Relaxed structures: P42/nmc HfO2(101) on Pmn21 Cu2CdSiSe4(110)

3 cells of HfO2(101) on 1 of Cu2CdSiSe4(110), with [10-1] along [001]; the film is strained by +4.7% and −2.0% in the plane and −1.1% along its normal. The learned potential PET-MAD placed the film on the substrate, for up to three pairs of terminations. DFT then relaxed up to 6 Å on each side of the interface, with the rest of the substrate held and the rest of the film rigid, and the same atoms of each slab alone.

The interface (10 Cd, 20 Cu, 42 Hf, 84 O, 40 Se and 10 Si atoms), relaxed in r2SCAN+rVV10:
206
Lattice="6.5564 0 0 0 10.4746 0 0 0 60.48" pbc="T T F"
Se 2.696 9.761 7.351
Se 5.617 1.955 7.877
Cd 0.272 10.16 8.159
Cu 3.415 1.249 8.409
Se 2.519 6.276 8.472
Si 3.228 8.334 9.054
Se 5.539 8.141 9.16
Cu 0.368 6.187 9.272
Se 2.194 2.754 9.724
Si 6.462 2.562 9.897
Se 5.543 4.615 10.275
Cu 3.094 4.921 10.32
Cu 6.549 9.295 11.021
Se 2.402 9.072 11.093
Cd 3.235 1.104 11.538
Se 5.897 1.081 11.566
Se 2.626 5.514 12.572
Cd 6.533 5.529 12.556
Cu 3.278 7.798 12.955
Se 5.665 8.023 12.976
Cu 0 1.911 13.721
Se 2.387 1.969 13.94
Si 3.226 4.082 14.262
Se 5.519 3.952 14.414
Se 2.24 8.815 14.856
Si 6.504 8.686 15.008
Se 5.665 0.325 15.33
Cu 3.278 0.382 15.549
Se 2.387 4.745 16.294
Cu 0 4.97 16.315
Cd 3.255 7.239 16.715
Se 5.904 7.253 16.698
Se 2.626 1.133 17.739
Cd 6.533 1.147 17.722
Cu 3.278 3.417 18.122
Se 5.665 3.642 18.143
Cu 0 8.004 18.888
Se 2.387 8.062 19.107
Si 3.226 10.175 19.429
Se 5.519 10.046 19.581
Se 2.24 4.434 20.023
Si 6.504 4.304 20.175
Se 5.665 6.418 20.497
Cu 3.278 6.476 20.716
Se 2.387 0.363 21.461
Cu 0 0.588 21.482
Cd 3.255 2.858 21.881
Se 5.904 2.872 21.865
Se 2.626 7.226 22.906
Cd 6.533 7.24 22.889
Cu 3.278 9.51 23.288
Se 5.665 9.735 23.31
Cu 0 3.622 24.055
Se 2.387 3.68 24.274
Si 3.226 5.793 24.595
Se 5.519 5.664 24.748
Se 2.24 0.052 25.19
Si 6.504 10.398 25.342
Se 5.665 2.036 25.664
Cu 3.278 2.094 25.883
Se 2.387 6.456 26.628
Cu 0 6.681 26.649
Cd 3.273 8.919 26.976
Se 5.898 8.951 27.028
Se 2.603 2.935 28.015
Cd 6.494 2.921 28.065
Cu 3.265 5.212 28.545
Se 5.656 5.442 28.528
Cu 6.434 9.52 29.321
Se 2.303 9.78 29.289
Si 3.174 1.408 29.62
Se 5.457 1.191 29.805
Se 2.235 6.25 30.456
Cu 3.566 8.221 30.483
Si 6.477 6.164 30.566
Cu 0.132 2.589 31.191
Se 5.758 8.205 31.217
Se 2.308 1.883 31.649
Cd 3.176 4.345 31.96
Se 5.827 4.556 32.092
O 2.025 4.722 33.941
O 4.457 10.01 34.072
O 4.413 2.953 34.157
O 4.369 6.545 34.154
O 1.727 8.296 34.155
O 1.507 1.226 34.407
Hf 2.464 2.964 34.934
Hf 5.424 4.783 34.94
Hf 2.42 6.537 34.855
Hf 2.562 9.989 34.869
Hf 5.629 1.29 35.028
Hf 5.502 8.233 34.969
O 0.113 6.436 35.321
O 0.092 3.156 35.418
O 6.501 9.941 35.539
O 3.737 1.253 35.879
O 3.657 4.732 35.892
O 3.705 8.295 35.873
O 2.147 6.532 36.922
O 2.138 9.994 36.937
O 2.144 2.987 36.975
O 5.981 1.317 37.113
O 5.902 8.171 37.144
O 5.842 4.799 37.206
Hf 0.241 3.064 37.736
Hf 0.277 6.491 37.738
Hf 0.233 9.974 37.703
Hf 3.332 1.257 37.891
Hf 3.396 4.755 37.9
Hf 3.356 8.26 37.891
O 4.346 10.002 38.348
O 4.317 2.993 38.381
O 4.258 6.515 38.419
O 1.464 1.249 38.71
O 1.482 4.765 38.69
O 1.467 8.261 38.698
O 6.453 3.016 39.805
O 6.453 6.508 39.805
O 6.453 9.999 39.805
O 3.682 1.266 40.134
O 3.682 4.758 40.134
O 3.682 8.249 40.134
Hf 4.592 3.013 40.651
Hf 4.592 6.505 40.651
Hf 4.592 9.996 40.651
Hf 1.192 1.27 40.753
Hf 1.192 4.762 40.753
Hf 1.192 8.253 40.753
O 2.099 3.017 41.275
O 2.099 6.509 41.275
O 2.099 10 41.275
O 5.886 1.264 41.598
O 5.886 4.755 41.598
O 5.886 8.247 41.598
O 4.331 3.016 42.706
O 4.331 6.508 42.706
O 4.331 9.999 42.706
O 1.56 1.266 43.034
O 1.56 4.758 43.034
O 1.56 8.249 43.034
Hf 2.47 3.013 43.551
Hf 2.47 6.505 43.551
Hf 2.47 9.996 43.551
Hf 5.626 1.27 43.653
Hf 5.626 4.762 43.653
Hf 5.626 8.253 43.653
O 6.533 3.017 44.175
O 6.533 6.509 44.175
O 6.533 10 44.175
O 3.764 1.264 44.499
O 3.764 4.755 44.499
O 3.764 8.247 44.499
O 2.209 3.016 45.606
O 2.209 6.508 45.606
O 2.209 9.999 45.606
O 5.994 1.266 45.935
O 5.994 4.758 45.935
O 5.994 8.249 45.935
Hf 0.348 3.013 46.452
Hf 0.348 6.505 46.452
Hf 0.348 9.996 46.452
Hf 3.504 1.27 46.554
Hf 3.504 4.762 46.554
Hf 3.504 8.253 46.554
O 4.411 3.017 47.075
O 4.411 6.509 47.075
O 4.411 10 47.075
O 1.642 1.264 47.399
O 1.642 4.755 47.399
O 1.642 8.247 47.399
O 0.068 3.011 48.51
O 0.068 6.502 48.51
O 0.068 9.994 48.51
O 3.813 1.269 48.812
O 3.813 4.761 48.812
O 3.813 8.252 48.812
Hf 4.739 3.016 49.305
Hf 4.739 6.507 49.305
Hf 4.739 9.999 49.305
Hf 1.27 1.268 49.49
Hf 1.27 4.759 49.49
Hf 1.27 8.251 49.49
O 2.198 3.014 50.025
O 2.198 6.506 50.025
O 2.198 9.997 50.025
O 5.953 1.265 50.289
O 5.953 4.757 50.289
O 5.953 8.248 50.289
O 4.394 3.011 51.321
O 4.394 6.503 51.321
O 4.394 9.994 51.321
O 1.525 1.266 51.74
O 1.525 4.758 51.74
O 1.525 8.249 51.74
Hf 2.606 3.012 52.17
Hf 2.606 6.504 52.17
Hf 2.606 9.995 52.17
Hf 5.612 1.266 52.369
Hf 5.612 4.757 52.369
Hf 5.612 8.249 52.369
O 3.667 1.266 53.107
O 6.376 3.012 53.063
O 3.667 4.758 53.107
O 6.376 6.503 53.063
O 3.667 8.249 53.107
O 6.376 9.995 53.063

The strained slab of P42/nmc HfO2(101) alone (42 Hf and 84 O atoms), relaxed in r2SCAN+rVV10:
126
Lattice="6.5564 0 0 0 10.4746 0 0 0 33.6" pbc="T T F"
O 4.429 3.023 7.313
O 4.43 6.515 7.311
O 4.43 10.007 7.311
O 1.718 1.277 7.353
O 1.717 4.77 7.354
O 1.716 8.26 7.355
Hf 2.476 3.023 8.048
Hf 2.48 6.515 8.047
Hf 2.478 10.006 8.048
Hf 5.488 1.278 8.235
Hf 5.491 4.769 8.236
Hf 5.491 8.261 8.236
O 0.027 3.022 8.667
O 0.025 6.514 8.67
O 0.026 10.007 8.669
O 3.691 1.278 9.081
O 3.692 4.771 9.081
O 3.693 8.262 9.08
O 2.141 3.025 10.125
O 2.14 6.516 10.125
O 2.14 10.007 10.125
O 5.883 1.278 10.375
O 5.884 4.768 10.374
O 5.884 8.261 10.375
Hf 0.258 3.022 10.915
Hf 0.258 6.514 10.915
Hf 0.258 10.006 10.915
Hf 3.35 1.276 11.097
Hf 3.35 4.768 11.097
Hf 3.35 8.259 11.097
O 4.283 3.022 11.59
O 4.284 6.513 11.589
O 4.283 10.005 11.59
O 1.461 1.279 11.892
O 1.461 4.771 11.892
O 1.461 8.262 11.892
O 6.444 3.026 13.002
O 6.444 6.517 13.002
O 6.444 10.009 13.002
O 3.673 1.275 13.33
O 3.673 4.767 13.33
O 3.673 8.258 13.33
Hf 4.583 3.022 13.847
Hf 4.583 6.514 13.847
Hf 4.583 10.005 13.847
Hf 1.183 1.28 13.949
Hf 1.183 4.771 13.949
Hf 1.183 8.263 13.949
O 2.09 3.026 14.471
O 2.09 6.518 14.471
O 2.09 10.009 14.471
O 5.877 1.273 14.794
O 5.877 4.764 14.794
O 5.877 8.256 14.794
O 4.322 3.026 15.902
O 4.322 6.517 15.902
O 4.322 10.009 15.902
O 1.551 1.275 16.231
O 1.551 4.767 16.231
O 1.551 8.258 16.231
Hf 2.461 3.022 16.748
Hf 2.461 6.514 16.748
Hf 2.461 10.005 16.748
Hf 5.617 1.28 16.85
Hf 5.617 4.771 16.85
Hf 5.617 8.263 16.85
O 6.524 3.026 17.371
O 6.524 6.518 17.371
O 6.524 10.009 17.371
O 3.755 1.273 17.695
O 3.755 4.764 17.695
O 3.755 8.256 17.695
O 2.2 3.026 18.802
O 2.2 6.517 18.802
O 2.2 10.009 18.802
O 5.985 1.275 19.131
O 5.985 4.767 19.131
O 5.985 8.258 19.131
Hf 0.339 3.022 19.648
Hf 0.339 6.514 19.648
Hf 0.339 10.005 19.648
Hf 3.495 1.28 19.75
Hf 3.495 4.771 19.75
Hf 3.495 8.263 19.75
O 4.402 3.026 20.272
O 4.402 6.518 20.272
O 4.402 10.009 20.272
O 1.633 1.273 20.595
O 1.633 4.764 20.595
O 1.633 8.256 20.595
O 0.059 3.02 21.707
O 0.059 6.512 21.707
O 0.059 10.003 21.707
O 3.804 1.278 22.008
O 3.804 4.77 22.008
O 3.804 8.262 22.008
Hf 4.731 3.025 22.501
Hf 4.731 6.516 22.501
Hf 4.731 10.008 22.501
Hf 1.261 1.277 22.687
Hf 1.261 4.769 22.687
Hf 1.261 8.26 22.687
O 2.189 3.023 23.221
O 2.189 6.515 23.221
O 2.189 10.007 23.221
O 5.944 1.274 23.485
O 5.944 4.766 23.485
O 5.944 8.258 23.485
O 4.385 3.021 24.517
O 4.385 6.512 24.517
O 4.385 10.004 24.517
O 1.516 1.276 24.937
O 1.516 4.767 24.937
O 1.516 8.259 24.937
Hf 2.597 3.021 25.367
Hf 2.597 6.513 25.367
Hf 2.597 10.005 25.367
Hf 5.603 1.275 25.565
Hf 5.603 4.767 25.565
Hf 5.603 8.258 25.565
O 3.658 1.275 26.303
O 6.367 3.021 26.259
O 3.658 4.767 26.303
O 6.367 6.513 26.259
O 3.658 8.258 26.303
O 6.367 10.004 26.259
